Relaxed surfaces of InAgTe2 (I-42d)

Miller indices refer to the conventional cell with roughly a = 6.4 Å, c = 12.6 Å. A slab's termination, or an adsorbate's site, needn't be the most stable one. Unless it was free, the lattice is the bulk crystal's, which may come from another functional.

A (101) slab (6 Ag, 6 In and 12 Te atoms), relaxed in r2SCAN+rVV10 with the first 12 atoms held:
24
Lattice="6.4768 0 0 -3.2384 7.1529 0 0 0 31.0271" pbc="T T F"
In 0 7.064 11.531
Te -1.619 4.897 12.277
Ag 0 2.755 12.975
Te 4.885 0.6 13.697
Ag 3.238 5.598 14.419
Te 1.619 3.455 15.117
In 3.238 1.288 15.863
Te -1.646 6.287 16.584
In 0 4.132 17.306
Te 4.858 1.965 18.052
Ag 3.238 6.975 18.75
Te 1.646 4.82 19.472
Te 4.368 3.462 7.545
Ag -0.093 4.934 8.356
Ag -0.373 2.034 9.037
Te 1.751 6.522 9.385
In 3.342 4.243 9.994
Te 1.643 2.125 10.836
Ag 3.429 2.835 20.29
Te 1.791 0.575 20.753
In 0.006 5.451 21.683
In -0.411 1.052 22.332
Te 4.759 3.455 22.629
Te 1.758 6.13 23.718

A (110) slab (6 Ag, 6 In and 12 Te atoms), relaxed in r2SCAN+rVV10:
24
Lattice="7.8519 0 0 -2.5093 7.4401 0 0 0 25.8875" pbc="T T F"
Te 4.009 2.788 6.708
Te -1.27 6.531 7.228
In 3.62 0.39 7.871
Ag 6.147 3.855 7.98
Ag 3.018 3.466 9.167
Te 2.728 6.315 9.532
In 5.313 7.419 9.549
Te 0.227 2.784 9.594
Te 4.063 2.766 11.681
Ag 1.431 7.421 11.74
In -1.139 3.707 11.876
Te -1.194 6.517 11.86
In 2.787 3.707 14.012
Te 2.732 6.517 14.028
Ag -2.495 7.421 14.147
Te 0.137 2.766 14.206
Te 4.153 2.784 16.293
In 1.387 7.419 16.339
Te -1.198 6.315 16.355
Ag -0.908 3.466 16.721
Ag 2.221 3.855 17.908
In 7.546 0.39 18.016
Te 2.656 6.531 18.659
Te 0.083 2.788 19.18

A (102) slab (10 Ag, 10 In and 20 Te atoms), relaxed in r2SCAN+rVV10:
40
Lattice="6.4768 0 0 0 18.1798 0 0 0 23.5266" pbc="T T F"
Te 4.777 11.394 6.762
Te 4.746 6.794 6.958
Te 4.951 15.846 7.011
Te 4.836 2.159 7.205
Ag 6.004 4.579 7.837
Ag 5.921 9.127 7.783
In 6.06 13.439 7.915
In 6.14 18.081 8.09
In 3.397 6.827 9.316
Te 1.762 9.143 9.316
Ag 3.707 11.226 9.283
Ag 3.475 15.673 9.368
In 3.273 2.344 9.533
Te 1.652 4.584 9.545
Te 1.779 13.463 9.58
Te 1.897 18.023 9.651
In 0.195 9.048 11.606
Ag 0.009 18.021 11.711
Te 4.996 2.203 11.763
Ag 0.009 4.564 11.816
Te 4.912 6.843 11.754
Te 4.957 11.292 11.763
Te 4.912 15.742 11.772
In 0.195 13.537 11.921
Te 1.897 4.562 13.876
Te 1.779 9.122 13.947
In 3.273 2.062 13.993
Te 1.652 18.001 13.981
Ag 3.475 6.912 14.159
Ag 3.707 11.359 14.243
Te 1.762 13.442 14.211
In 3.397 15.758 14.21
In 6.14 4.504 15.436
In 6.06 9.145 15.612
Ag 5.921 13.458 15.744
Ag 6.004 18.006 15.69
Te 4.836 2.246 16.322
Te 4.951 6.739 16.516
Te 4.746 15.791 16.569
Te 4.777 11.191 16.765
